Relaxed point defects in ScZr4N (C2/c)

Each is one defect in a periodic cell, named by the atoms that it adds and removes. Nearby atoms may have rearranged, and its site needn't be the most stable one. Unless it was free, the lattice is the bulk crystal's, which may come from another functional.

One interstitial H atom (HN2Sc2Zr8), relaxed in r2SCAN with the lattice free:
13
Lattice="0.0071 5.5961 0.0044 -1.5276 0.0026 6.0503 5.7337 -13.9785 6.0491" pbc="T T T"
Zr 0.867 -2.405 2.674
N 2.874 -1.405 3.029
Zr 1.913 -5.225 4.047
Zr 3.019 -8.023 5.022
Zr 0.094 2.375 5.751
N 2.101 -4.208 6.061
Zr 4.104 -10.791 6.363
Zr 1.165 -0.387 7.082
Sc 5.332 -13.534 7.587
Zr 2.266 -3.191 8.051
Zr 3.34 -6.017 9.381
Sc 4.585 -8.828 10.613
H 4.149 -10.742 11.02

One Zr vacancy (N12Sc12Zr47, net moment 1.3 μB), relaxed in r2SCAN:
71
Lattice="3.0194 0 -12.0359 8.739 -8.4083 -5.9992 -8.739 -8.4083 5.9992" pbc="T T T"
Zr 6.476 -10.829 -14.05
Zr 6.451 -5.214 -14.028
Zr 7.531 -8.01 -13.041
Zr 4.614 -14.429 -12.336
Zr 4.614 -8.843 -12.336
Zr 4.621 -3.207 -12.339
N 6.639 -9.82 -12.037
N 6.636 -4.206 -12.032
Zr 5.734 -11.605 -11.022
Zr 5.703 -5.998 -11.019
Sc 2.642 -16.363 -10.543
Sc 2.657 -10.792 -10.492
Sc 2.634 -5.146 -10.536
Zr 6.809 -8.793 -10.029
Zr 3.879 -13.609 -9.35
Zr 3.852 -7.983 -9.33
Zr 3.849 -2.379 -9.327
N 5.887 -12.596 -9.003
N -1.331 -9.808 -9.043
N 5.881 -7.001 -9.015
Zr 0.653 -3.256 -8.757
Zr 0.629 -14.459 -8.745
Zr 0.695 -8.835 -8.704
Zr 4.967 -10.8 -8.027
Zr -2.283 -8.029 -8.042
Zr 4.948 -5.214 -8.012
Sc 1.843 -0.444 -7.58
Sc 1.867 -6.062 -7.541
Sc 1.93 -11.729 -7.448
Zr -1.207 -5.234 -7.06
Zr -1.158 -10.835 -7.043
Zr 6.033 -8.011 -7.014
Zr 3.082 -8.825 -6.335
Zr 3.112 -3.166 -6.332
N 5.118 -9.797 -6.011
N -2.103 -7.011 -6.018
N 5.112 -4.2 -6.012
Zr -0.12 -13.63 -5.698
Zr -0.074 -7.987 -5.706
Zr -0.072 -2.387 -5.739
Zr 4.206 -11.574 -5.034
Zr -3.007 -8.8 -5.004
Zr 4.188 -5.984 -5.012
Sc 1.115 -16.372 -4.461
Sc 1.11 -10.739 -4.494
Sc 1.116 -5.13 -4.524
Zr -1.943 -11.607 -4.033
Zr 5.267 -8.791 -4.005
Zr -1.961 -5.999 -3.997
Zr 2.271 -13.589 -3.26
Zr 2.326 -7.98 -3.324
Zr 2.349 -2.375 -3.321
N 4.322 -12.659 -3.07
N -2.863 -9.817 -3.008
N 4.34 -6.999 -3.009
Zr -0.815 -14.432 -2.728
Zr -0.837 -8.833 -2.697
Zr -0.831 -3.233 -2.705
Zr -3.761 -8.006 -1.994
Sc 0.38 -11.671 -1.484
Sc 0.356 -6.066 -1.499
Sc 0.362 -0.473 -1.503
Zr -2.684 -10.835 -1.018
Zr -2.782 -5.239 -0.992
N -3.493 -7.08 -0.006
Zr -1.613 -13.617 0.338
Zr -1.509 -8.045 0.32
Zr -1.608 -2.398 0.306
Zr -4.487 -8.789 1.012
Zr -3.441 -11.611 1.994
Zr -3.48 -6.046 1.97

One Sc vacancy (N12Sc11Zr48, net moment 0.8 μB), relaxed in r2SCAN:
71
Lattice="3.0194 0 -12.0359 8.739 -8.4083 -5.9992 -8.739 -8.4083 5.9992" pbc="T T T"
Zr 6.473 -10.827 -14.018
Zr 6.469 -5.228 -14.015
Zr 7.569 -8.032 -13.041
Zr 4.645 -14.411 -12.361
Zr 4.597 -3.23 -12.375
Zr 4.605 -8.835 -12.348
N 6.633 -9.814 -12.021
Zr 5.707 -11.601 -11.003
Zr 5.7 -5.99 -11.016
Sc 2.642 -10.786 -10.531
Sc 2.642 -5.153 -10.531
Zr 6.798 -8.795 -10.027
Zr 3.834 -2.433 -9.369
Zr 3.887 -13.638 -9.307
Zr 3.852 -8.019 -9.34
N 5.868 -7 -9.03
Zr 0.639 -14.411 -8.702
Zr 0.679 -8.835 -8.715
Zr 0.687 -3.23 -8.688
Zr 4.979 -10.819 -7.974
Zr -2.285 -8.032 -8.022
Zr 4.945 -5.213 -8.015
Sc 1.911 -11.667 -7.523
Sc 1.885 -6.076 -7.523
Sc 1.883 -0.439 -7.542
Zr -1.189 -10.827 -7.045
Zr 6.035 -7.983 -7.048
Zr -1.185 -5.228 -7.048
Zr 3.112 -14.414 -6.311
Zr 3.131 -8.809 -6.316
Zr 3.101 -3.201 -6.339
N -2.104 -12.611 -6.025
N 5.199 -9.769 -5.971
N -2.094 -7.003 -6.024
N 5.13 -4.208 -6.021
Zr -0.082 -13.595 -5.71
Zr -0.085 -8.018 -5.712
Zr -0.077 -2.39 -5.705
Zr 4.236 -11.578 -4.983
Zr -3.043 -8.765 -5.039
Zr 4.191 -5.978 -4.989
Sc 1.132 -16.362 -4.513
Sc 1.132 -10.753 -4.513
Sc 1.132 -5.138 -4.513
Zr -1.971 -11.578 -4.044
Zr 5.308 -8.765 -3.987
Zr -1.927 -5.978 -4.038
Zr 2.347 -13.595 -3.317
Zr 2.349 -8.018 -3.315
Zr 2.341 -2.39 -3.322
N -2.935 -9.769 -3.055
N 4.368 -12.611 -3.002
N 4.358 -7.003 -3.003
N -2.865 -4.208 -3.006
Zr -0.847 -14.414 -2.716
Zr -0.866 -8.809 -2.71
Zr -0.836 -3.201 -2.688
Zr -3.77 -7.983 -1.979
Sc 0.354 -11.667 -1.504
Sc 0.38 -6.076 -1.504
Sc 0.382 -0.439 -1.484
Zr -2.715 -10.819 -1.053
Zr -2.68 -5.213 -1.012
N -3.604 -7 0.004
Zr -1.622 -13.638 0.28
Zr -1.588 -8.019 0.313
Zr -1.57 -2.433 0.342
Zr -4.533 -8.795 1
Zr -3.443 -11.601 1.977
Zr -3.436 -5.99 1.989
N -4.369 -9.814 2.994

One N vacancy (N11Sc12Zr48), relaxed in r2SCAN:
71
Lattice="3.0194 0 -12.0359 8.739 -8.4083 -5.9992 -8.739 -8.4083 5.9992" pbc="T T T"
Zr 6.469 -10.819 -14.025
Zr 6.476 -5.216 -14.024
Zr 7.555 -8.014 -13.04
Zr 4.552 -14.396 -12.392
Zr 4.609 -8.82 -12.346
Zr 4.619 -3.221 -12.333
N 6.63 -9.803 -12.026
N 6.639 -4.211 -12.027
Zr 5.718 -11.61 -11.03
Zr 5.713 -5.999 -11.014
Sc 2.665 -16.36 -10.539
Sc 2.638 -10.747 -10.527
Sc 2.639 -5.143 -10.53
Zr 6.792 -8.797 -10.029
Zr 3.848 -13.584 -9.333
Zr 3.846 -7.989 -9.331
Zr 3.861 -2.384 -9.34
N 5.874 -12.62 -9.035
N -1.344 -9.802 -9.019
N 5.877 -7.006 -9.017
Zr 0.683 -14.433 -8.723
Zr 0.682 -8.838 -8.721
Zr 0.668 -3.222 -8.714
Zr -2.318 -8.007 -8.072
Zr 4.96 -10.822 -8.011
Zr 4.955 -5.221 -8.002
Sc 1.892 -11.675 -7.527
Sc 1.865 -6.063 -7.515
Sc 1.891 -0.463 -7.524
Zr -1.188 -10.812 -7.024
Zr 6.052 -8.018 -7.019
Zr -1.195 -5.167 -7.015
Zr 3.102 -14.43 -6.328
Zr 3.098 -8.815 -6.323
Zr 3.093 -3.218 -6.318
N 5.125 -9.809 -6.011
N 5.123 -4.205 -6.006
Zr -0.079 -13.602 -5.708
Zr -0.023 -8.026 -5.661
Zr -0.09 -2.385 -5.721
Zr 4.208 -11.595 -4.999
Zr -3.015 -8.847 -5.039
Zr 4.197 -5.995 -4.998
Sc 1.133 -16.364 -4.502
Sc 1.131 -10.746 -4.518
Sc 1.115 -5.153 -4.51
Zr -1.939 -11.603 -4.029
Zr 5.293 -8.793 -4.015
Zr -1.892 -6.007 -3.982
Zr 2.341 -13.608 -3.308
Zr 2.333 -7.988 -3.318
Zr 2.348 -2.374 -3.306
N 4.355 -12.615 -3
N -2.846 -9.807 -3.018
N 4.372 -7.008 -3.001
Zr -0.823 -14.434 -2.699
Zr -0.831 -8.814 -2.71
Zr -0.839 -3.231 -2.712
Zr -3.782 -8.03 -2.012
Sc 0.379 -11.676 -1.5
Sc 0.376 -6.058 -1.516
Sc 0.395 -0.453 -1.508
Zr -2.698 -10.827 -1.019
Zr -2.704 -5.22 -1.024
N -3.615 -7.007 -0.009
Zr -1.588 -13.607 0.305
Zr -1.592 -7.992 0.31
Zr -1.583 -2.387 0.3
Zr -4.526 -8.794 1.005
Zr -3.45 -11.6 1.993
Zr -3.447 -5.984 1.993
